Relaxed surfaces of InSb (Cmcm)

Miller indices refer to the conventional cell with roughly a = 6.1 Å, b = 6.4 Å, c = 18.0 Å. A slab's termination, or an adsorbate's site, needn't be the most stable one. Unless it was free, the lattice is the bulk crystal's, which may come from another functional.

A (025) slab (30 In and 30 Sb atoms), relaxed in r2SCAN+rVV10 with the first 20 atoms held:
60
Lattice="6.0083 0 0 -3.0041 23.7594 0 0 0 25.4462" pbc="T T F"
Sb 3.004 3.338 10.935
In 0 3.519 11.088
In 0 7.219 11.232
Sb 3.004 7.23 11.219
Sb 3.004 18.543 11.879
In 0 18.554 11.866
In 0 22.254 12.01
Sb 3.004 22.435 12.163
In 3.004 9.939 12.518
Sb 0 10.118 12.673
Sb 3.004 13.642 12.773
In 0 13.821 12.928
Sb 0 1.325 13.283
In 3.004 1.505 13.436
Sb 0 5.216 13.567
In 3.004 5.205 13.58
Sb 0 16.529 14.228
In 3.004 16.541 14.214
In 3.004 20.241 14.358
Sb 0 20.421 14.512
Sb 3.004 22.133 7.261
In 0 22.491 7.44
Sb 0 2.51 7.522
In 3.004 2.68 7.623
Sb 3.004 17.285 7.694
In 3.004 14.25 8.024
Sb 0 13.802 8.079
In 0 17.582 8.2
Sb 0 5.209 8.512
Sb 0 8.943 8.739
In 3.004 5.513 8.796
In 3.004 9.242 8.999
In 3.004 19.904 9.152
In 0 0.212 9.501
Sb 0 20.358 9.554
Sb 3.004 0.653 9.894
In 0 11.569 9.994
Sb 3.004 12.066 10.361
Sb 0 15.468 10.402
In 3.004 16.005 10.534
In 0 7.754 14.912
Sb 3.004 8.291 15.044
Sb 0 11.694 15.085
In 3.004 12.19 15.453
Sb 0 23.107 15.552
Sb 3.004 3.402 15.892
In 3.004 23.548 15.945
In 0 3.856 16.294
In 0 14.517 16.448
In 0 18.246 16.65
Sb 3.004 14.816 16.708
Sb 3.004 18.55 16.934
In 3.004 6.177 17.247
In 0 9.509 17.422
Sb 3.004 9.957 17.368
Sb 0 6.474 17.752
In 0 21.08 17.823
Sb 3.004 21.249 17.924
In 3.004 1.268 18.006
Sb 0 1.627 18.185

A (112) slab (18 In and 18 Sb atoms), relaxed in r2SCAN+rVV10 with the first 14 atoms held:
36
Lattice="4.312 0 0 0.2522 19.9902 0 0 0 26.4532" pbc="T T F"
In 0.381 14.17 11.059
In 4.057 3.961 11.506
In 2.408 0.652 11.699
In 1.904 10.384 12.251
Sb 0.314 7.032 12.361
Sb 4.124 16.764 12.911
Sb 2.462 13.236 13.014
Sb 1.85 3.037 13.439
Sb 0.44 19.499 13.542
Sb 3.998 9.241 14.092
In 2.408 5.889 14.202
In 1.904 15.621 14.754
In 0.255 12.311 14.948
In 3.931 2.103 15.394
In 0.502 16.24 7.343
In 2.54 2.386 7.792
In 1.985 12.044 8.277
Sb 3.996 8.783 8.529
Sb 2.654 14.961 9.123
Sb 4.031 18.591 9.089
Sb 0.373 1.221 9.668
Sb 1.931 4.654 9.672
In 1.856 7.479 9.871
Sb 4.157 10.988 10.275
In 1.865 17.391 10.675
In 2.699 18.872 15.779
Sb 0.155 5.285 16.178
In 2.456 8.793 16.582
Sb 2.381 11.619 16.782
Sb 3.939 15.052 16.786
Sb 1.658 1.312 17.33
Sb 0.533 17.672 17.364
Sb 0.316 7.49 17.924
In 2.327 4.229 18.177
In 1.772 13.887 18.662
In 3.81 0.033 19.111

A (101) slab (24 In and 24 Sb atoms), relaxed in r2SCAN+rVV10 with the first 16 atoms held:
48
Lattice="6.1866 0 0 0 19.0104 0 0 0 24.8747" pbc="T T F"
Sb 2.755 4.278 11.012
In 5.831 4.278 11.012
Sb 0.338 13.783 11.012
In 3.449 13.783 11.012
In 3.532 7.031 11.93
In 5.748 16.537 11.93
Sb 0.437 7.256 12.004
Sb 2.656 16.761 12.004
Sb 3.531 0.35 12.87
In 0.439 0.575 12.945
Sb 5.749 9.855 12.87
In 2.655 10.08 12.945
In 2.738 3.328 13.862
Sb 5.849 3.328 13.862
In 0.355 12.834 13.862
Sb 3.431 12.834 13.862
Sb 3.181 1.565 7.243
Sb 6.099 11.071 7.243
In 0.06 2.189 7.363
In 3.033 11.694 7.363
In 3.026 4.425 8.06
In 0.067 13.93 8.06
Sb 6.016 5.071 8.162
Sb 3.264 14.576 8.162
In 0.187 7.92 8.995
In 2.906 17.426 8.995
Sb 3.294 8.049 9.178
Sb 5.986 17.554 9.178
Sb 0.21 1.177 10.135
In 3.316 1.487 10.138
Sb 2.883 10.682 10.135
In 5.964 10.993 10.138
In 0.223 6.119 14.737
Sb 3.303 6.43 14.74
In 2.871 15.624 14.737
Sb 5.976 15.935 14.74
Sb 2.893 9.063 15.696
Sb 0.2 18.568 15.696
In 5.999 9.191 15.88
In 3.281 18.696 15.88
Sb 2.923 2.535 16.713
Sb 0.17 12.041 16.713
In 6.119 3.181 16.814
In 3.161 12.686 16.814
In 3.153 5.418 17.512
In 6.127 14.923 17.512
Sb 0.088 6.041 17.631
Sb 3.006 15.546 17.631

A (201) slab (24 In and 24 Sb atoms), relaxed in r2SCAN+rVV10 with the first 20 atoms held:
48
Lattice="6.1866 0 0 3.0933 18.2845 0 0 0 25.7431" pbc="T T F"
Sb 2.755 4.448 10.649
In 5.831 4.448 10.649
In 3.532 7.311 11.126
Sb 6.624 7.544 11.165
Sb 5.749 10.247 11.615
In 2.655 10.48 11.654
Sb 3.431 13.343 12.131
In 6.542 13.343 12.131
In 8.841 16.206 12.608
Sb 5.749 16.44 12.646
Sb 3.531 0.858 13.097
In 0.439 1.091 13.136
In 2.738 3.954 13.612
Sb 5.849 3.954 13.612
In 6.625 6.817 14.089
Sb 3.531 7.051 14.128
Sb 2.656 9.753 14.578
In 5.748 9.987 14.617
In 3.449 12.85 15.094
Sb 6.525 12.85 15.094
Sb 3.158 1.186 7.388
In 6.206 1.812 7.367
In 2.965 4.171 7.708
Sb 5.986 4.787 7.704
In 6.399 7.715 8.163
Sb 3.308 7.86 8.246
Sb 2.887 10.631 8.703
In 5.998 10.819 8.667
In 3.317 13.718 9.206
Sb 6.413 13.76 9.172
In 5.988 16.693 9.548
Sb 2.863 16.843 9.723
In 3.384 1.596 10.247
Sb 0.266 1.306 10.261
In 5.896 15.701 15.496
Sb 2.827 15.991 15.482
Sb 0.23 0.454 16.02
In 3.292 0.605 16.195
In 5.963 3.579 16.537
Sb 2.867 3.537 16.571
Sb 6.393 6.666 17.04
In 3.282 6.478 17.077
Sb 5.972 9.438 17.497
In 2.88 9.582 17.58
Sb 3.294 12.51 18.039
In 6.315 13.126 18.035
In 3.074 15.486 18.376
Sb 6.122 16.111 18.355

A (201) slab (24 In and 24 Sb atoms), relaxed in r2SCAN+rVV10 with the first 20 atoms held:
48
Lattice="6.1866 0 0 3.0933 18.2845 0 0 0 25.7164" pbc="T T F"
In 8.841 16.206 10.61
Sb 5.749 16.44 10.649
Sb 3.531 0.858 11.099
In 0.439 1.091 11.138
In 2.738 3.954 11.615
Sb 5.849 3.954 11.615
In 6.625 6.817 12.092
Sb 3.531 7.051 12.131
Sb 2.656 9.753 12.581
In 5.748 9.987 12.62
In 3.449 12.85 13.097
Sb 6.525 12.85 13.097
In 5.748 15.712 13.573
Sb 8.842 15.946 13.612
Sb 0.437 0.364 14.063
In 3.532 0.598 14.101
Sb 2.755 3.461 14.578
In 5.831 3.461 14.578
In 3.532 6.323 15.055
Sb 6.624 6.557 15.094
Sb 6.43 13.688 7.119
In 3.363 13.882 7.338
In 6.067 16.517 7.659
Sb 2.897 16.895 7.728
In 3.34 1.38 8.145
Sb 0.284 1.38 8.19
Sb 2.834 4.364 8.678
In 5.924 4.404 8.704
In 3.288 7.265 9.13
Sb 6.402 7.45 9.207
In 2.837 10.339 9.641
Sb 5.917 10.225 9.669
In 6.414 13.308 10.012
Sb 3.307 13.282 10.229
Sb 5.842 9.292 15.511
In 2.799 9.557 15.624
Sb 3.372 12.414 16.032
In 6.468 12.395 16.003
In 2.835 15.296 16.529
Sb 5.924 15.452 16.524
Sb 6.447 18.213 16.974
In 0.26 0.007 17.054
Sb 5.88 2.935 17.536
In 2.789 2.95 17.494
In 6.399 5.744 17.971
Sb 3.261 6.177 17.988
In 5.851 8.634 18.472
Sb 2.816 8.923 18.475

A (102) slab (42 In and 42 Sb atoms), relaxed in r2SCAN+rVV10:
84
Lattice="6.1866 0 0 0 21.6724 0 0 0 31.1221" pbc="T T F"
Sb 0.212 9.433 7.23
Sb 5.974 20.27 7.23
In 3.352 9.675 7.386
In 2.835 20.511 7.386
Sb 5.84 5.086 7.912
Sb 0.346 15.922 7.912
In 2.717 5.295 8.128
In 3.469 16.131 8.128
Sb 0.185 0.977 8.698
Sb 6.001 11.814 8.698
In 3.35 1.297 9.007
In 2.837 12.133 9.007
In 0.091 7.515 9.413
In 6.096 18.351 9.413
Sb 3.314 7.89 9.794
Sb 2.873 18.726 9.794
In 5.838 3.712 10.476
In 0.348 14.548 10.476
Sb 2.743 3.655 10.61
Sb 3.443 14.491 10.61
Sb 2.755 10.23 11.33
In 5.882 10.523 11.349
Sb 3.432 21.067 11.33
In 0.305 21.359 11.349
In 3.404 6.12 12.188
Sb 0.325 6.362 12.214
In 2.782 16.956 12.188
Sb 5.862 17.199 12.214
In 2.736 2.044 13.091
Sb 5.837 2.056 13.054
Sb 0.349 12.892 13.054
In 3.45 12.88 13.091
Sb 5.861 8.668 13.759
Sb 0.325 19.504 13.759
In 2.781 8.835 13.951
In 3.406 19.671 13.951
In 0.331 4.498 14.657
In 5.856 15.334 14.657
Sb 3.431 4.674 14.799
Sb 2.756 15.51 14.799
Sb 2.734 0.421 15.561
In 5.812 0.421 15.561
In 0.374 11.257 15.561
Sb 3.453 11.257 15.561
Sb 2.756 7.004 16.323
Sb 3.431 17.84 16.323
In 5.856 7.18 16.465
In 0.331 18.017 16.465
In 3.406 2.844 17.171
In 2.781 13.68 17.171
Sb 0.325 3.011 17.363
Sb 5.861 13.847 17.363
In 3.45 9.635 18.031
In 2.736 20.471 18.031
Sb 0.349 9.623 18.068
Sb 5.837 20.459 18.068
Sb 5.862 5.316 18.908
In 2.782 5.559 18.934
Sb 0.325 16.152 18.908
In 3.404 16.395 18.934
In 0.305 1.155 19.773
Sb 3.432 1.448 19.792
In 5.882 11.992 19.773
Sb 2.755 12.284 19.792
Sb 3.443 8.023 20.512
Sb 2.743 18.859 20.512
In 0.348 7.966 20.646
In 5.838 18.802 20.646
Sb 2.873 3.788 21.328
Sb 3.314 14.625 21.328
In 6.096 4.164 21.709
In 0.091 15 21.709
In 2.837 10.381 22.115
In 3.35 21.218 22.115
Sb 6.001 10.701 22.424
Sb 0.185 21.537 22.424
In 3.469 6.383 22.994
In 2.717 17.22 22.994
Sb 0.346 6.593 23.21
Sb 5.84 17.429 23.21
In 2.835 2.003 23.736
In 3.352 12.84 23.736
Sb 5.974 2.245 23.892
Sb 0.212 13.081 23.892

A (101) slab (24 In and 24 Sb atoms), relaxed in r2SCAN+rVV10 with the first 20 atoms held:
48
Lattice="6.1866 0 0 0 19.0104 0 0 0 27.6735" pbc="T T F"
Sb 3.531 0.35 11.878
Sb 5.749 9.855 11.878
In 0.439 0.575 11.953
In 2.655 10.08 11.953
In 2.738 3.328 12.87
Sb 5.849 3.328 12.87
In 0.355 12.834 12.87
Sb 3.431 12.834 12.87
In 0.439 6.082 13.788
In 2.655 15.587 13.788
Sb 3.531 6.307 13.862
Sb 5.749 15.812 13.862
Sb 2.656 8.906 14.728
Sb 0.437 18.411 14.728
In 5.748 9.131 14.803
In 3.532 18.636 14.803
Sb 2.755 2.379 15.72
In 5.831 2.379 15.72
Sb 0.338 11.884 15.72
In 3.449 11.884 15.72
Sb 3.337 14.563 7.153
In 0.26 14.714 7.386
In 3.03 17.282 8.137
Sb 6.064 17.642 8.246
In 3.32 1.343 9.044
Sb 0.266 1.312 9.097
In 3.356 13.747 9.935
Sb 2.847 4.218 10.041
Sb 0.243 13.448 10.048
In 5.936 4.271 10.071
In 6.018 16.234 10.849
In 3.231 7.062 10.954
Sb 0.157 7.199 11.08
Sb 2.84 16.725 11.089
In 3.342 5.092 16.58
In 5.988 14.646 16.62
Sb 2.886 14.867 16.645
Sb 0.23 5.524 16.683
Sb 3.371 17.525 17.548
In 2.715 7.957 17.621
Sb 5.819 8.149 17.591
In 0.272 17.543 17.621
In 2.78 1.409 18.526
Sb 5.872 1.414 18.549
In 0.182 4.125 19.368
Sb 3.205 4.589 19.481
In 5.87 6.858 20.36
Sb 2.825 7.214 20.446
